Relaxed structures from a DFT study of an adlayer of Me-amd on Al/Rh-terminated RhAl(110)

They can include metastable forms and reference structures, such as a clean host or a free molecule. Learned potentials proposed many of the starting structures, and made any amorphous part.

A slab (Al56C20H45N10Rh56), relaxed in rev-vdW-DF2 with the first 56 atoms held:
187
Lattice="14.6469 0 0 -4.8823 12.0831 0 0 0 27.5" pbc="T T F"
Al 3.662 0 6
Al 10.985 0 6
Rh 1.221 0.863 6
Rh 8.544 0.863 6
Al 6.103 1.726 6
Al 13.426 1.726 6
Rh 3.662 2.589 6
Rh 10.985 2.589 6
Al 1.221 3.452 6
Al 8.544 3.452 6
Rh -1.221 4.315 6
Rh 6.103 4.315 6
Al 3.662 5.178 6
Al 10.985 5.178 6
Rh 1.221 6.042 6
Rh 8.544 6.042 6
Al -1.221 6.905 6
Al 6.103 6.905 6
Rh 3.662 7.768 6
Rh 10.985 7.768 6
Al 1.221 8.631 6
Al 8.544 8.631 6
Rh -1.221 9.494 6
Rh 6.103 9.494 6
Al -3.662 10.357 6
Al 3.662 10.357 6
Rh 1.221 11.22 6
Rh 8.544 11.22 6
Al 0 0 8.114
Al 7.323 0 8.114
Rh 4.882 0.863 8.114
Rh 12.206 0.863 8.114
Al 2.441 1.726 8.114
Al 9.765 1.726 8.114
Rh 0 2.589 8.114
Rh 7.323 2.589 8.114
Al 4.882 3.452 8.114
Al 12.206 3.452 8.114
Rh 2.441 4.315 8.114
Rh 9.765 4.315 8.114
Al 0 5.178 8.114
Al 7.323 5.178 8.114
Rh -2.441 6.042 8.114
Rh 4.882 6.042 8.114
Al 2.441 6.905 8.114
Al 9.765 6.905 8.114
Rh 0 7.768 8.114
Rh 7.323 7.768 8.114
Al -2.441 8.631 8.114
Al 4.882 8.631 8.114
Rh 2.441 9.494 8.114
Rh 9.765 9.494 8.114
Al 0 10.357 8.114
Al 7.323 10.357 8.114
Rh -2.441 11.22 8.114
Rh 4.882 11.22 8.114
Al 10.995 0.003 10.214
Rh 1.227 0.863 10.156
Rh 8.548 0.875 10.18
Al 6.104 1.719 10.204
Al 13.425 1.728 10.21
Rh 3.662 2.589 10.164
Rh 10.985 2.59 10.233
Al 1.22 3.46 10.204
Al 8.545 3.451 10.209
Rh -1.224 4.303 10.181
Rh 6.097 4.316 10.156
Al 3.646 5.184 10.22
Al 10.976 5.176 10.214
Rh 1.208 6.087 10.216
Rh 8.52 6.096 10.199
Al -1.22 6.905 10.232
Al 6.1 6.915 10.224
Rh 3.639 7.774 10.195
Rh 10.964 7.767 10.196
Rh -1.197 9.488 10.195
Rh 6.125 9.493 10.195
Al -3.658 10.346 10.224
Al 3.662 10.357 10.231
Rh 1.233 11.175 10.216
Rh 8.569 11.165 10.199
Al -1.204 12.079 10.22
Al 1.221 8.631 10.33
Al 8.545 8.631 10.326
Rh 12.241 0.831 12.176
Rh 4.895 0.882 12.208
Rh 0.022 2.588 12.202
Rh 7.303 2.591 12.201
Rh 2.429 4.298 12.208
Rh 9.729 4.348 12.175
Rh 4.875 6.014 12.192
Rh 12.2 5.988 12.197
Rh -2.433 11.248 12.192
Rh 4.889 11.273 12.196
Al 0.006 0.025 12.303
Al 7.322 0.03 12.316
Al 0.002 5.151 12.317
Al 7.317 5.154 12.304
Al -2.435 8.62 12.262
Al 4.879 8.641 12.262
Al 2.447 1.74 12.375
Al 4.879 3.439 12.375
Rh -0.051 7.756 12.374
Rh 7.263 7.751 12.367
Rh 2.495 9.508 12.372
Rh 9.829 9.511 12.366
Al 9.778 1.781 12.631
Al 12.188 3.396 12.629
Al 2.423 6.897 12.631
Al 9.743 6.916 12.603
Al 7.346 10.346 12.602
Al 0.02 10.367 12.632
N 9.992 6.998 14.53
N -0.43 7.992 14.498
N 6.896 7.963 14.494
N 2.895 9.27 14.495
N 10.217 9.3 14.49
N 7.115 10.266 14.53
H -3.111 10.929 14.548
H 4.759 0.296 14.608
H 12.155 0.256 14.56
N 9.891 2.183 14.589
N 12.078 2.991 14.586
H -0.497 3.282 14.626
H 2.568 4.884 14.606
H 9.815 4.927 14.565
H -1.699 6.326 14.573
H 5.58 6.334 14.572
N 2.662 6.967 14.56
N -0.204 10.296 14.562
H 4.164 10.939 14.552
H 7.864 1.674 14.673
H -0.044 6.009 15.123
H 7.232 5.957 15.084
C 6.45 6.734 15.134
C -0.852 6.759 15.146
C -3.973 10.529 15.123
C 3.327 10.503 15.138
H 2.517 11.251 15.131
H 9.892 11.306 15.085
C 10.978 2.606 15.248
C 2.85 8.139 15.192
C 10.179 8.163 15.177
C -0.378 9.123 15.196
C 6.941 9.1 15.18
C 13.32 3.157 15.344
C 2.693 5.723 15.318
C 9.997 5.752 15.281
C -0.232 11.54 15.322
C 7.111 11.513 15.279
C 8.668 1.979 15.363
H 3.654 5.563 15.841
H 10.968 5.551 15.77
H 6.145 11.704 15.783
H 8.323 2.906 15.856
H -1.185 11.693 15.859
H 13.558 2.269 15.956
H -1.342 4.048 15.999
H 7.914 11.571 16.038
H 8.782 1.194 16.135
H 1.878 5.646 16.062
H 9.205 5.705 16.052
H 0.594 11.622 16.052
H -1.188 6.884 16.189
H 6.136 6.852 16.184
H -3.643 10.411 16.168
H 3.682 10.375 16.174
C 3.004 8.116 16.7
C 10.329 8.108 16.683
C -0.506 9.143 16.706
C 6.819 9.155 16.688
C 10.935 2.649 16.759
H 11.308 7.693 16.971
H 4.039 7.876 16.994
H -1.536 9.379 17.021
H 5.841 9.559 16.996
H 10.061 3.228 17.094
H 2.363 7.337 17.128
H 9.566 7.436 17.101
H 7.583 9.834 17.091
H 0.141 9.925 17.123
H 10.821 1.635 17.176
H 11.83 3.1 17.193
H -0.215 8.193 17.164
H 6.958 8.181 17.166
H 2.726 9.067 17.164
H 10.209 9.082 17.163

A slab (Al56C20H45N10Rh56), relaxed in rev-vdW-DF2 with the first 56 atoms held:
187
Lattice="14.6469 0 0 -4.8823 12.0831 0 0 0 27.5" pbc="T T F"
Al 3.662 0 6
Al 10.985 0 6
Rh 1.221 0.863 6
Rh 8.544 0.863 6
Al 6.103 1.726 6
Al 13.426 1.726 6
Rh 3.662 2.589 6
Rh 10.985 2.589 6
Al 1.221 3.452 6
Al 8.544 3.452 6
Rh -1.221 4.315 6
Rh 6.103 4.315 6
Al 3.662 5.178 6
Al 10.985 5.178 6
Rh 1.221 6.042 6
Rh 8.544 6.042 6
Al -1.221 6.905 6
Al 6.103 6.905 6
Rh 3.662 7.768 6
Rh 10.985 7.768 6
Al 1.221 8.631 6
Al 8.544 8.631 6
Rh -1.221 9.494 6
Rh 6.103 9.494 6
Al -3.662 10.357 6
Al 3.662 10.357 6
Rh 1.221 11.22 6
Rh 8.544 11.22 6
Al 0 0 8.114
Al 7.323 0 8.114
Rh 4.882 0.863 8.114
Rh 12.206 0.863 8.114
Al 2.441 1.726 8.114
Al 9.765 1.726 8.114
Rh 0 2.589 8.114
Rh 7.323 2.589 8.114
Al 4.882 3.452 8.114
Al 12.206 3.452 8.114
Rh 2.441 4.315 8.114
Rh 9.765 4.315 8.114
Al 0 5.178 8.114
Al 7.323 5.178 8.114
Rh -2.441 6.042 8.114
Rh 4.882 6.042 8.114
Al 2.441 6.905 8.114
Al 9.765 6.905 8.114
Rh 0 7.768 8.114
Rh 7.323 7.768 8.114
Al -2.441 8.631 8.114
Al 4.882 8.631 8.114
Rh 2.441 9.494 8.114
Rh 9.765 9.494 8.114
Al 0 10.357 8.114
Al 7.323 10.357 8.114
Rh -2.441 11.22 8.114
Rh 4.882 11.22 8.114
Al 3.649 0.001 10.21
Al 10.971 0.01 10.24
Rh 8.556 0.845 10.24
Rh 1.214 0.873 10.242
Al 6.114 1.714 10.204
Al 13.444 1.721 10.241
Rh 3.637 2.606 10.203
Rh 10.979 2.587 10.193
Al 8.556 3.448 10.214
Rh -1.215 4.31 10.189
Rh 6.103 4.321 10.156
Al 3.663 5.168 10.242
Al 10.994 5.196 10.247
Rh 1.248 6.001 10.181
Rh 8.552 6.041 10.182
Al -1.235 6.901 10.217
Al 6.103 6.908 10.2
Rh 3.643 7.8 10.181
Rh 10.99 7.754 10.219
Al 1.24 8.647 10.224
Al 8.54 8.625 10.203
Rh -1.223 9.473 10.173
Rh 6.075 9.523 10.167
Al -3.674 10.359 10.214
Rh 1.251 11.197 10.203
Rh 8.545 11.235 10.178
Al 1.232 3.425 10.307
Al 3.659 10.376 10.317
Rh 4.885 0.857 12.154
Rh 12.213 0.865 12.192
Rh 7.32 2.612 12.194
Rh 9.764 4.324 12.212
Rh 4.907 6.064 12.207
Rh 0.038 7.752 12.169
Rh 7.302 7.76 12.191
Rh 9.741 9.484 12.182
Rh -2.442 11.158 12.208
Al 4.916 3.461 12.301
Al 12.198 3.478 12.321
Al 0.037 5.15 12.312
Rh -2.345 6.014 12.302
Al 2.465 6.897 12.295
Al 4.899 8.614 12.349
Al -0.019 10.348 12.292
Al 7.343 10.319 12.305
Rh -0.056 2.586 12.371
Rh 2.471 4.348 12.394
Al 7.319 5.182 12.354
Rh 2.452 9.456 12.405
Rh 4.968 11.207 12.374
Al 9.728 6.894 12.535
Al -2.498 8.613 12.473
Al 2.445 1.709 12.553
Al 9.759 1.716 12.575
Al 2.437 12.069 12.567
Al 9.767 12.066 12.602
N -2.439 7.306 14.235
H -0.348 7.601 14.209
H 7.007 2.057 14.445
H -2.194 11.701 14.441
N 14.376 0.12 14.536
N 10.037 1.629 14.504
N 2.811 1.704 14.469
N -0.224 2.439 14.521
H 9.899 3.712 14.493
N 2.977 4.017 14.492
N 9.926 7.018 14.508
N 2.145 9.733 14.537
N 5.177 11.394 14.519
N 2.111 12.052 14.489
H 3.653 5.995 14.602
H 9.577 10.123 14.56
H 7.845 7.023 14.653
H 1.845 7.673 14.721
H 0.39 4.418 14.781
H 4.764 9.361 14.786
C -1.162 7.449 14.948
C 11.108 7.235 15.044
C 3.011 2.85 15.135
C 2.904 0.43 15.169
C 10.163 0.463 15.166
C 6.852 1.241 15.184
C -0.349 1.299 15.184
C 10.077 2.893 15.224
C 2.031 10.9 15.171
C -0.257 3.682 15.279
H -1.281 4.107 15.315
C 3.289 5.21 15.278
C 8.718 7.062 15.328
C 5.3 10.169 15.298
C 9.441 10.955 15.282
C 2.077 8.53 15.361
H 6.357 9.847 15.391
H -0.902 6.543 15.523
H 3.914 0.233 15.574
H 5.844 1.39 15.612
H -1.145 8.329 15.617
H 11.059 3.097 15.694
H 2.39 5.593 15.803
H 8.47 10.79 15.786
H 8.636 7.993 15.913
H 3.045 8.319 15.858
H 2.166 0.334 15.986
H 7.604 1.381 15.98
H 9.287 2.979 15.994
H 4.083 5.042 16.025
H 8.657 6.195 16.01
H 10.25 10.867 16.033
H 1.297 8.576 16.141
H 0.115 3.578 16.313
H 4.87 10.25 16.311
C 11.266 7.47 16.525
C 3.298 2.82 16.623
C 10.423 0.474 16.66
C 14.068 1.315 16.684
H -3.088 8.518 16.715
C 1.779 10.919 16.665
H 4.364 3.022 16.822
H -2.588 6.834 16.943
H 0.76 10.56 16.889
H 6.339 11.85 16.923
H 10.718 1.467 17.012
H 13.294 2.048 16.952
H 13.75 0.337 17.055
H 3.059 1.847 17.061
H 10.34 7.27 17.069
H 1.874 11.925 17.083
H 9.523 0.173 17.222
H 0.339 1.596 17.226
H 2.718 3.59 17.151
H 2.478 10.257 17.196

A slab (Al56C24H54N12Rh56), relaxed in rev-vdW-DF2 with the first 56 atoms held:
202
Lattice="14.6469 0 0 -4.8823 12.0831 0 0 0 27.5" pbc="T T F"
Al 3.662 0 6
Al 10.985 0 6
Rh 1.221 0.863 6
Rh 8.544 0.863 6
Al 6.103 1.726 6
Al 13.426 1.726 6
Rh 3.662 2.589 6
Rh 10.985 2.589 6
Al 1.221 3.452 6
Al 8.544 3.452 6
Rh -1.221 4.315 6
Rh 6.103 4.315 6
Al 3.662 5.178 6
Al 10.985 5.178 6
Rh 1.221 6.042 6
Rh 8.544 6.042 6
Al -1.221 6.905 6
Al 6.103 6.905 6
Rh 3.662 7.768 6
Rh 10.985 7.768 6
Al 1.221 8.631 6
Al 8.544 8.631 6
Rh -1.221 9.494 6
Rh 6.103 9.494 6
Al -3.662 10.357 6
Al 3.662 10.357 6
Rh 1.221 11.22 6
Rh 8.544 11.22 6
Al 0 0 8.114
Al 7.323 0 8.114
Rh 4.882 0.863 8.114
Rh 12.206 0.863 8.114
Al 2.441 1.726 8.114
Al 9.765 1.726 8.114
Rh 0 2.589 8.114
Rh 7.323 2.589 8.114
Al 4.882 3.452 8.114
Al 12.206 3.452 8.114
Rh 2.441 4.315 8.114
Rh 9.765 4.315 8.114
Al 0 5.178 8.114
Al 7.323 5.178 8.114
Rh -2.441 6.042 8.114
Rh 4.882 6.042 8.114
Al 2.441 6.905 8.114
Al 9.765 6.905 8.114
Rh 0 7.768 8.114
Rh 7.323 7.768 8.114
Al -2.441 8.631 8.114
Al 4.882 8.631 8.114
Rh 2.441 9.494 8.114
Rh 9.765 9.494 8.114
Al 0 10.357 8.114
Al 7.323 10.357 8.114
Rh -2.441 11.22 8.114
Rh 4.882 11.22 8.114
Al 3.667 0.002 10.206
Al 10.991 0.002 10.206
Rh 1.228 0.868 10.165
Rh 8.552 0.868 10.165
Al 6.103 1.727 10.193
Al 13.426 1.727 10.193
Rh 3.658 2.589 10.217
Rh 10.981 2.589 10.217
Al 1.222 3.447 10.2
Al 8.546 3.447 10.2
Rh -1.23 4.305 10.164
Rh 6.094 4.305 10.164
Al 3.644 5.17 10.198
Al 10.967 5.17 10.198
Rh 1.206 6.085 10.19
Rh 8.53 6.085 10.19
Al -1.232 6.912 10.206
Al 6.092 6.912 10.206
Rh 3.653 7.783 10.218
Rh 10.976 7.783 10.218
Rh -1.209 9.499 10.228
Rh 6.115 9.499 10.227
Al -3.652 10.347 10.239
Al 3.671 10.347 10.239
Rh 1.25 11.162 10.198
Rh 8.573 11.162 10.198
Al 1.231 8.623 10.298
Al 8.554 8.623 10.299
Rh 4.915 0.863 12.156
Rh 12.239 0.863 12.156
Rh -0.006 2.582 12.184
Rh 7.317 2.582 12.184
Rh 2.41 4.334 12.17
Rh 9.734 4.333 12.17
Rh 4.859 5.966 12.163
Rh 12.182 5.966 12.163
Rh -2.442 11.285 12.199
Rh 4.882 11.285 12.199
Al 0.016 0.026 12.29
Al 7.34 0.026 12.29
Al -0.012 5.123 12.284
Al 7.312 5.123 12.284
Rh -0.039 7.682 12.266
Rh 7.285 7.681 12.266
Al -2.418 8.626 12.404
Al 4.906 8.627 12.404
Rh 2.486 9.486 12.386
Rh 9.81 9.486 12.387
Al 0.046 10.376 12.473
Al 7.37 10.376 12.474
Al 2.421 6.9 12.597
Al 9.744 6.899 12.598
Al 2.47 1.787 12.654
Al 9.794 1.787 12.654
Al 4.861 3.398 12.672
Al 12.183 3.398 12.672
H -2.087 6.282 14.235
H 5.23 6.283 14.234
N -1.252 8.222 14.202
N 6.069 8.223 14.201
N -0.425 10.374 14.403
N 6.9 10.373 14.404
H 4.947 0.317 14.505
H 12.271 0.316 14.506
N 2.351 7.001 14.55
N 2.613 9.297 14.523
N 9.937 9.298 14.524
N 2.592 2.129 14.626
N 9.916 2.128 14.626
H 2.22 4.925 14.557
H 9.537 4.926 14.561
N 9.672 7.002 14.552
H 0.575 1.602 14.692
H 7.899 1.602 14.691
N 4.677 3.183 14.655
N 12 3.183 14.656
H -0.746 4.032 14.807
H 6.579 4.031 14.806
H -3.312 10.837 14.765
H 4.01 10.837 14.764
C -1.622 7.008 14.937
C 5.698 7.008 14.935
C -0.898 9.282 14.978
C 6.425 9.282 14.979
H 2.337 11.333 14.998
H 9.662 11.335 14.999
C 2.46 8.169 15.208
C 9.782 8.17 15.209
C 3.042 10.511 15.195
C 10.367 10.512 15.195
C -0.283 11.598 15.186
C 7.041 11.597 15.187
C 3.637 2.637 15.297
C 10.96 2.635 15.297
C 2.244 5.756 15.29
C 9.563 5.758 15.293
C 1.404 1.779 15.398
C 8.728 1.777 15.398
H -0.732 6.517 15.369
H 6.587 6.516 15.366
C 5.786 3.659 15.472
C 13.108 3.658 15.473
H -1.244 11.923 15.616
H 6.079 11.922 15.616
H -2.363 7.194 15.733
H 4.958 7.196 15.732
H 1.32 5.681 15.899
H 8.641 5.685 15.904
H 1.538 0.861 16.004
H 8.861 0.859 16.003
H 3.11 5.581 15.956
H 10.431 5.582 15.958
H 0.457 11.497 16
H 7.781 11.496 16.001
H 1.093 2.596 16.07
H 8.417 2.593 16.07
H -1.092 2.857 16.085
H 6.232 2.858 16.085
H 5.485 4.478 16.153
H 12.807 4.476 16.155
H -4.155 10.414 16.288
H 3.167 10.412 16.287
C -1.09 9.215 16.474
C 6.229 9.215 16.474
C 2.374 8.144 16.722
C 9.695 8.145 16.723
H -2.161 9.248 16.729
H 5.158 9.256 16.727
C 3.671 2.589 16.81
C 10.993 2.587 16.81
H -0.687 8.277 16.88
H 6.625 8.275 16.881
H 1.625 7.405 17.036
H 8.934 7.416 17.034
H -0.599 10.05 16.983
H 6.726 10.047 16.984
H 2.084 9.112 17.142
H 9.419 9.116 17.146
H 2.853 2.001 17.233
H 10.179 1.992 17.232
H 4.618 2.146 17.153
H 11.944 2.15 17.154
H 3.623 3.603 17.241
H 10.938 3.6 17.243
H 3.327 7.838 17.188
H 10.642 7.822 17.189

A slab (Al56C24H54N12Rh56), relaxed in rev-vdW-DF2 with the first 56 atoms held:
202
Lattice="14.6469 0 0 -4.8823 12.0831 0 0 0 27.5" pbc="T T F"
Al 3.662 0 6
Al 10.985 0 6
Rh 1.221 0.863 6
Rh 8.544 0.863 6
Al 6.103 1.726 6
Al 13.426 1.726 6
Rh 3.662 2.589 6
Rh 10.985 2.589 6
Al 1.221 3.452 6
Al 8.544 3.452 6
Rh -1.221 4.315 6
Rh 6.103 4.315 6
Al 3.662 5.178 6
Al 10.985 5.178 6
Rh 1.221 6.042 6
Rh 8.544 6.042 6
Al -1.221 6.905 6
Al 6.103 6.905 6
Rh 3.662 7.768 6
Rh 10.985 7.768 6
Al 1.221 8.631 6
Al 8.544 8.631 6
Rh -1.221 9.494 6
Rh 6.103 9.494 6
Al -3.662 10.357 6
Al 3.662 10.357 6
Rh 1.221 11.22 6
Rh 8.544 11.22 6
Al 0 0 8.114
Al 7.323 0 8.114
Rh 4.882 0.863 8.114
Rh 12.206 0.863 8.114
Al 2.441 1.726 8.114
Al 9.765 1.726 8.114
Rh 0 2.589 8.114
Rh 7.323 2.589 8.114
Al 4.882 3.452 8.114
Al 12.206 3.452 8.114
Rh 2.441 4.315 8.114
Rh 9.765 4.315 8.114
Al 0 5.178 8.114
Al 7.323 5.178 8.114
Rh -2.441 6.042 8.114
Rh 4.882 6.042 8.114
Al 2.441 6.905 8.114
Al 9.765 6.905 8.114
Rh 0 7.768 8.114
Rh 7.323 7.768 8.114
Al -2.441 8.631 8.114
Al 4.882 8.631 8.114
Rh 2.441 9.494 8.114
Rh 9.765 9.494 8.114
Al 0 10.357 8.114
Al 7.323 10.357 8.114
Rh -2.441 11.22 8.114
Rh 4.882 11.22 8.114
Rh 1.242 0.84 10.17
Rh 8.564 0.838 10.169
Al 6.082 1.732 10.243
Al 13.409 1.735 10.243
Rh 3.67 2.604 10.225
Rh 10.996 2.604 10.221
Al 1.234 3.461 10.232
Al 8.557 3.461 10.228
Rh -1.23 4.297 10.183
Rh 6.093 4.298 10.186
Rh 1.245 6.027 10.192
Rh 8.568 6.028 10.192
Al -1.229 6.905 10.205
Al 6.094 6.907 10.205
Rh 3.668 7.764 10.226
Rh 10.993 7.762 10.227
Al 1.231 8.623 10.191
Al 8.552 8.622 10.19
Rh -1.254 9.516 10.196
Rh 6.07 9.516 10.194
Al -3.646 10.352 10.231
Al 3.677 10.351 10.233
Rh 1.201 11.25 10.162
Rh 8.526 11.248 10.158
Al 3.657 0.007 10.284
Al 10.983 0.006 10.277
Al 3.656 5.173 10.262
Al 10.978 5.17 10.263
Rh 0.028 2.565 12.199
Rh 7.35 2.561 12.191
Rh -2.408 6.01 12.219
Rh 4.916 6.025 12.219
Rh 0.012 7.769 12.15
Rh 7.333 7.769 12.154
Rh 2.427 9.522 12.179
Rh 9.748 9.519 12.175
Al 2.467 1.727 12.306
Al 9.793 1.725 12.292
Al -0.01 5.164 12.271
Al 7.313 5.173 12.277
Al -0.009 10.343 12.259
Al 7.314 10.337 12.257
Al 2.447 12.078 12.285
Al 9.765 12.078 12.274
Rh 4.933 0.834 12.376
Rh 12.259 0.833 12.366
Rh 2.437 4.305 12.364
Rh 9.753 4.29 12.359
Rh -2.5 11.227 12.386
Rh 4.835 11.23 12.381
Al 2.468 6.898 12.498
Al 9.79 6.895 12.494
Al -2.389 8.643 12.585
Al 4.94 8.647 12.617
Al 4.863 3.414 12.654
Al 12.176 3.406 12.68
H 2.378 9.04 14.339
H 9.692 9.033 14.343
N 9.522 6.949 14.424
N 2.155 6.963 14.42
N 12.535 0.846 14.515
N 5.192 0.883 14.526
H 8.293 2.786 14.524
N 2 4.664 14.475
N 9.206 4.661 14.454
H -1.514 6.809 14.509
N -2.132 8.782 14.534
N -2.684 11.025 14.533
N 4.729 11.088 14.526
N 5.088 3.195 14.588
N 12.384 3.155 14.612
H 5.967 6.917 14.614
N 5.154 8.82 14.568
H 1.26 0.8 14.715
H 4.66 5.213 14.691
H 7.341 10.867 14.715
H 10.056 1.016 14.816
H 0.803 2.962 14.789
H 11.872 5.148 14.782
H -0.029 10.914 14.757
H 8.35 0.606 15.105
H 2.544 2.743 15.078
C 1.903 5.831 15.1
C 9.228 5.825 15.097
C 9.416 8.244 15.082
C 2.044 8.263 15.067
C 9.389 0.25 15.238
C 5.285 2.018 15.206
C 12.619 1.974 15.208
C 1.708 3.444 15.21
C 8.792 3.488 15.213
C -2.377 9.92 15.201
C 4.904 9.97 15.215
H 1.615 11.415 15.193
H 8.955 11.393 15.232
C 0.549 11.718 15.235
C 7.884 11.677 15.223
C 1.883 0.126 15.317
C -1.762 7.581 15.26
C 5.561 7.651 15.33
H 1.008 8.524 15.343
C 5.032 4.421 15.361
C 12.307 4.361 15.416
H 8.389 8.471 15.418
H 2.798 0.681 15.597
H 9.665 2.969 15.65
H 6.024 4.744 15.735
H -1.349 4.718 15.757
H -2.58 7.188 15.895
H 4.722 7.168 15.868
H -0.865 7.715 15.891
H 10.107 8.349 15.937
H 8.078 3.718 16.02
H 2.691 8.356 15.956
H 6.359 7.877 16.061
H 4.335 4.359 16.218
H -3.562 11.98 16.24
H 9.602 0.198 16.318
H 1.555 3.592 16.292
H 11.653 4.248 16.3
H 7.522 11.698 16.266
H 0.244 11.75 16.295
C 1.506 5.906 16.562
C 8.922 5.897 16.579
C 12.994 1.948 16.677
C 5.625 1.999 16.685
H 0.533 5.42 16.734
C -2.303 9.948 16.715
C 4.821 9.969 16.732
H 7.836 5.856 16.765
H 13.78 1.204 16.866
H 6.464 1.317 16.882
H 1.424 6.942 16.902
H 13.367 2.923 17.008
H 5.905 2.993 17.046
H 9.294 6.831 17.013
H 9.383 5.061 17.121
H -1.825 9.05 17.118
H 4.736 8.951 17.125
H 3.944 10.534 17.075
H -1.743 10.824 17.069
H 2.246 5.399 17.201
H -3.313 10.012 17.153
H 5.713 10.43 17.187
H 4.769 1.653 17.289
H 12.13 1.686 17.312

A slab (Al56C24H54N12Rh56), relaxed in rev-vdW-DF2 with the first 56 atoms held:
202
Lattice="14.6469 0 0 -4.8823 12.0831 0 0 0 27.5" pbc="T T F"
Al 3.662 0 6
Al 10.985 0 6
Rh 1.221 0.863 6
Rh 8.544 0.863 6
Al 6.103 1.726 6
Al 13.426 1.726 6
Rh 3.662 2.589 6
Rh 10.985 2.589 6
Al 1.221 3.452 6
Al 8.544 3.452 6
Rh -1.221 4.315 6
Rh 6.103 4.315 6
Al 3.662 5.178 6
Al 10.985 5.178 6
Rh 1.221 6.042 6
Rh 8.544 6.042 6
Al -1.221 6.905 6
Al 6.103 6.905 6
Rh 3.662 7.768 6
Rh 10.985 7.768 6
Al 1.221 8.631 6
Al 8.544 8.631 6
Rh -1.221 9.494 6
Rh 6.103 9.494 6
Al -3.662 10.357 6
Al 3.662 10.357 6
Rh 1.221 11.22 6
Rh 8.544 11.22 6
Al 0 0 8.114
Al 7.323 0 8.114
Rh 4.882 0.863 8.114
Rh 12.206 0.863 8.114
Al 2.441 1.726 8.114
Al 9.765 1.726 8.114
Rh 0 2.589 8.114
Rh 7.323 2.589 8.114
Al 4.882 3.452 8.114
Al 12.206 3.452 8.114
Rh 2.441 4.315 8.114
Rh 9.765 4.315 8.114
Al 0 5.178 8.114
Al 7.323 5.178 8.114
Rh -2.441 6.042 8.114
Rh 4.882 6.042 8.114
Al 2.441 6.905 8.114
Al 9.765 6.905 8.114
Rh 0 7.768 8.114
Rh 7.323 7.768 8.114
Al -2.441 8.631 8.114
Al 4.882 8.631 8.114
Rh 2.441 9.494 8.114
Rh 9.765 9.494 8.114
Al 0 10.357 8.114
Al 7.323 10.357 8.114
Rh -2.441 11.22 8.114
Rh 4.882 11.22 8.114
Al 3.668 0.002 10.206
Al 10.991 0.002 10.206
Rh 1.228 0.867 10.165
Rh 8.552 0.867 10.165
Al 6.103 1.727 10.193
Al 13.426 1.727 10.193
Rh 3.658 2.588 10.217
Rh 10.981 2.588 10.217
Al 1.222 3.447 10.2
Al 8.546 3.447 10.2
Rh -1.229 4.304 10.164
Rh 6.094 4.304 10.164
Al 3.644 5.17 10.198
Al 10.967 5.17 10.198
Rh 1.207 6.084 10.19
Rh 8.53 6.084 10.19
Al -1.231 6.912 10.206
Al 6.092 6.912 10.206
Rh 3.653 7.782 10.218
Rh 10.977 7.782 10.218
Rh -1.208 9.498 10.227
Rh 6.115 9.498 10.227
Al -3.652 10.347 10.239
Al 3.672 10.347 10.239
Rh 1.25 11.162 10.198
Rh 8.574 11.162 10.198
Al 1.231 8.623 10.298
Al 8.555 8.623 10.298
Rh 4.916 0.862 12.156
Rh 12.239 0.862 12.156
Rh -0.005 2.582 12.184
Rh 7.318 2.582 12.184
Rh 2.411 4.333 12.17
Rh 9.735 4.333 12.17
Rh 4.859 5.965 12.163
Rh 12.183 5.965 12.163
Rh -2.441 11.284 12.199
Rh 4.882 11.284 12.199
Al 0.017 0.025 12.29
Al 7.34 0.025 12.29
Al -0.01 5.122 12.284
Al 7.313 5.122 12.284
Rh -0.037 7.681 12.266
Rh 7.286 7.681 12.266
Al -2.416 8.626 12.405
Al 4.907 8.626 12.404
Rh 2.487 9.485 12.387
Rh 9.811 9.485 12.387
Al 0.047 10.376 12.474
Al 7.371 10.376 12.473
Al 2.422 6.899 12.599
Al 9.745 6.899 12.598
Al 2.471 1.786 12.655
Al 9.795 1.786 12.655
Al 4.861 3.397 12.671
Al 12.184 3.397 12.671
H -2.089 6.282 14.234
H 5.234 6.282 14.234
N -1.249 8.22 14.202
N 6.075 8.22 14.202
N -0.419 10.371 14.405
N 6.904 10.371 14.404
H 4.952 0.314 14.508
H 12.274 0.314 14.507
N 2.62 9.294 14.525
N 9.944 9.294 14.525
N 2.595 2.127 14.628
N 9.918 2.126 14.628
H 2.221 4.922 14.559
H 9.543 4.922 14.559
N 2.355 6.998 14.552
N 9.678 6.998 14.551
H 0.581 1.589 14.694
H 7.904 1.589 14.695
N 4.679 3.181 14.655
N 12.003 3.181 14.655
H -0.737 4.017 14.804
H 6.586 4.018 14.804
H -3.303 10.831 14.761
H 4.02 10.831 14.762
C -1.617 7.004 14.936
C 5.706 7.005 14.936
C -0.89 9.278 14.979
C 6.434 9.278 14.979
H 2.349 11.33 15.002
H 9.673 11.33 15.003
C 2.467 8.165 15.21
C 9.791 8.165 15.209
C 3.054 10.506 15.196
C 10.378 10.506 15.195
C -0.275 11.594 15.188
C 7.048 11.594 15.188
C 3.639 2.635 15.298
C 10.962 2.635 15.298
C 2.248 5.753 15.292
C 9.571 5.753 15.292
C 1.409 1.771 15.401
C 8.732 1.77 15.401
H -0.726 6.511 15.36
H 6.597 6.511 15.361
C 5.79 3.653 15.471
C 13.114 3.653 15.471
H -1.235 11.918 15.623
H 6.089 11.917 15.623
H -2.353 7.191 15.737
H 4.97 7.191 15.736
H 1.326 5.678 15.903
H 8.649 5.679 15.904
H 1.547 0.855 16.008
H 8.87 0.856 16.009
H 3.116 5.577 15.956
H 10.44 5.576 15.955
H 0.469 11.492 15.999
H 7.792 11.492 15.998
H 1.093 2.587 16.07
H 8.416 2.587 16.07
H -1.094 2.852 16.088
H 6.23 2.852 16.088
H 5.494 4.477 16.147
H 12.818 4.477 16.147
H -4.14 10.406 16.288
H 3.181 10.407 16.288
C -1.074 9.208 16.476
C 6.25 9.209 16.476
C 2.389 8.141 16.724
C 9.713 8.14 16.724
H -2.143 9.248 16.738
H 5.181 9.256 16.738
C 3.677 2.588 16.811
C 11 2.588 16.811
H -0.675 8.266 16.876
H 6.642 8.264 16.876
H 1.645 7.399 17.042
H 8.963 7.402 17.041
H -0.573 10.037 16.984
H 6.757 10.035 16.983
H 4.612 2.116 17.149
H 11.934 2.115 17.149
H 2.096 9.108 17.145
H 9.426 9.108 17.146
H 2.843 2.026 17.239
H 10.166 2.029 17.239
H 3.664 3.603 17.241
H 10.989 3.603 17.241
H 3.345 7.84 17.186
H 10.667 7.831 17.185
